Relaxed structures from a DFT study of these cases:
- perovskite SrTiO3 with 4 La for Sr and 4 Al for Ti in 8 formula units; one quasi-random cell, stress-free
- perovskite LaAlO3; stress-free

They can include metastable forms, forms that only their symmetry keeps from distorting, and reference structures, such as a clean host or a free molecule. Many lattices were held, and may come from another functional. Learned potentials proposed many of the starting structures, and made any amorphous part.

A crystal, started in the perovskite structure (4 Al, 4 La, 24 O, 4 Sr and 4 Ti atoms), loosely relaxed in PBEsol with the lattice free:
40
Lattice="7.6862 0.0124 0.0019 0.0124 7.6877 0.0084 0.0019 0.0084 7.6391" pbc="T T T"
O 1.715 1.648 0.042
O 5.957 1.965 0.037
O 5.643 5.664 0.048
La 3.939 7.605 0.03
Sr 7.666 3.843 0.063
La 3.92 3.861 0.05
O 2.074 5.945 0.063
Sr 7.643 7.555 0.057
O 3.854 1.845 1.673
O 2.027 3.806 1.727
Ti 5.79 1.861 1.949
O 0.02 5.643 1.913
O 5.794 7.636 1.884
Ti 1.924 1.847 1.954
O 5.699 3.827 2.037
Al 1.929 5.725 1.958
O 3.858 5.733 2.032
Al 5.794 5.737 1.959
O 0.011 1.975 2.217
O 1.923 7.642 2.166
O 5.536 1.882 3.875
O 2.188 2.16 3.867
La 3.925 3.916 3.863
La 7.616 3.891 3.864
O 1.869 5.446 3.856
O 5.852 5.731 3.871
Sr 3.919 7.614 3.868
Sr 7.628 7.598 3.873
O 7.687 1.951 5.525
O 1.966 7.652 5.565
O 5.738 3.814 5.685
O 3.874 5.703 5.708
Ti 1.9 1.881 5.778
Al 5.775 1.885 5.775
Ti 1.913 5.747 5.784
O 7.689 5.704 5.834
Al 5.784 5.751 5.778
O 5.749 7.661 5.872
O 1.981 3.809 6.012
O 3.862 1.897 6.052

A crystal, started in the perovskite structure (AlLaSrTiO6), relaxed in PBEsol with the lattice free:
{"group": "Cc", "cell": {"a": 10.848, "b": 10.893, "c": 7.641, "beta": 90.06}, "sites": [["Al", "4a", 0.001, 0.2495, 0.7455], ["Al", "4a", 0.2524, 0.4995, 0.2456], ["La", "4a", 0.0069, 0.4998, 0.9946], ["La", "4a", 0.2513, 0.2628, 0.9968], ["O", "4a", 0.0147, 0.2333, 0.994], ["O", "4a", 0.1241, 0.3795, 0.2333], ["O", "4a", 0.1258, 0.1245, 0.7187], ["O", "4a", 0.127, 0.3743, 0.7595], ["O", "4a", 0.13, 0.128, 0.2739], ["O", "4a", 0.2468, 0.4941, 0.4956], ["O", "4a", 0.2571, 0.0345, 0.9955], ["O", "4a", 0.3722, 0.3701, 0.2318], ["O", "4a", 0.3749, 0.3754, 0.7579], ["O", "4a", 0.3782, 0.1241, 0.7131], ["O", "4a", 0.3826, 0.12, 0.2765], ["O", "4a", 0.4889, 0.2263, 0.9972], ["Sr", "4a", 0.2523, 0.2588, 0.4946], ["Sr", "4a", 0.495, 0.4993, 0.4948], ["Ti", "4a", 0.0007, 0.2474, 0.2438], ["Ti", "4a", 0.249, 0.0016, 0.745]]}

A crystal, started in the perovskite structure (AlLaSrTiO6), relaxed in r2SCAN+rVV10 with the lattice free:
{"group": "Cc", "cell": {"a": 10.864, "b": 10.899, "c": 7.653, "beta": 90.09}, "sites": [["Al", "4a", 0.0009, 0.2493, 0.7455], ["Al", "4a", 0.2528, 0.4994, 0.2455], ["La", "4a", 0.0075, 0.4999, 0.4945], ["La", "4a", 0.2517, 0.2619, 0.9969], ["O", "4a", 0.0133, 0.2363, 0.9936], ["O", "4a", 0.1247, 0.3795, 0.2355], ["O", "4a", 0.1256, 0.1251, 0.7225], ["O", "4a", 0.1269, 0.3746, 0.7571], ["O", "4a", 0.1297, 0.1279, 0.27], ["O", "4a", 0.2472, 0.4958, 0.4956], ["O", "4a", 0.2563, 0.0303, 0.9955], ["O", "4a", 0.3726, 0.3707, 0.234], ["O", "4a", 0.3748, 0.3758, 0.7557], ["O", "4a", 0.3779, 0.1244, 0.7179], ["O", "4a", 0.3823, 0.1209, 0.2718], ["O", "4a", 0.4903, 0.2296, 0.9976], ["Sr", "4a", 0.2522, 0.2587, 0.4946], ["Sr", "4a", 0.4949, 0.4992, 0.4949], ["Ti", "4a", 0.0006, 0.247, 0.2439], ["Ti", "4a", 0.2487, 0.0017, 0.7451]]}

A crystal, started in the perovskite structure (AlLaSrTiO6), relaxed in LDA with the lattice free:
{"group": "Cc", "cell": {"a": 10.757, "b": 10.804, "c": 7.573, "beta": 90.08}, "sites": [["Al", "4a", 0.001, 0.2493, 0.7454], ["Al", "4a", 0.2526, 0.4994, 0.2456], ["La", "4a", 0.0069, 0.5, 0.9948], ["La", "4a", 0.2514, 0.2624, 0.9968], ["O", "4a", 0.0148, 0.2336, 0.9937], ["O", "4a", 0.1246, 0.3791, 0.2341], ["O", "4a", 0.1259, 0.125, 0.7187], ["O", "4a", 0.1267, 0.3747, 0.7585], ["O", "4a", 0.1297, 0.1277, 0.2742], ["O", "4a", 0.247, 0.4945, 0.4956], ["O", "4a", 0.2571, 0.0342, 0.9955], ["O", "4a", 0.3727, 0.3707, 0.2325], ["O", "4a", 0.3746, 0.3754, 0.7572], ["O", "4a", 0.3784, 0.1239, 0.7135], ["O", "4a", 0.3821, 0.1207, 0.276], ["O", "4a", 0.4887, 0.2269, 0.9974], ["Sr", "4a", 0.2524, 0.2589, 0.4947], ["Sr", "4a", 0.4949, 0.4993, 0.4948], ["Ti", "4a", 0.0007, 0.2473, 0.2441], ["Ti", "4a", 0.2489, 0.0015, 0.745]]}
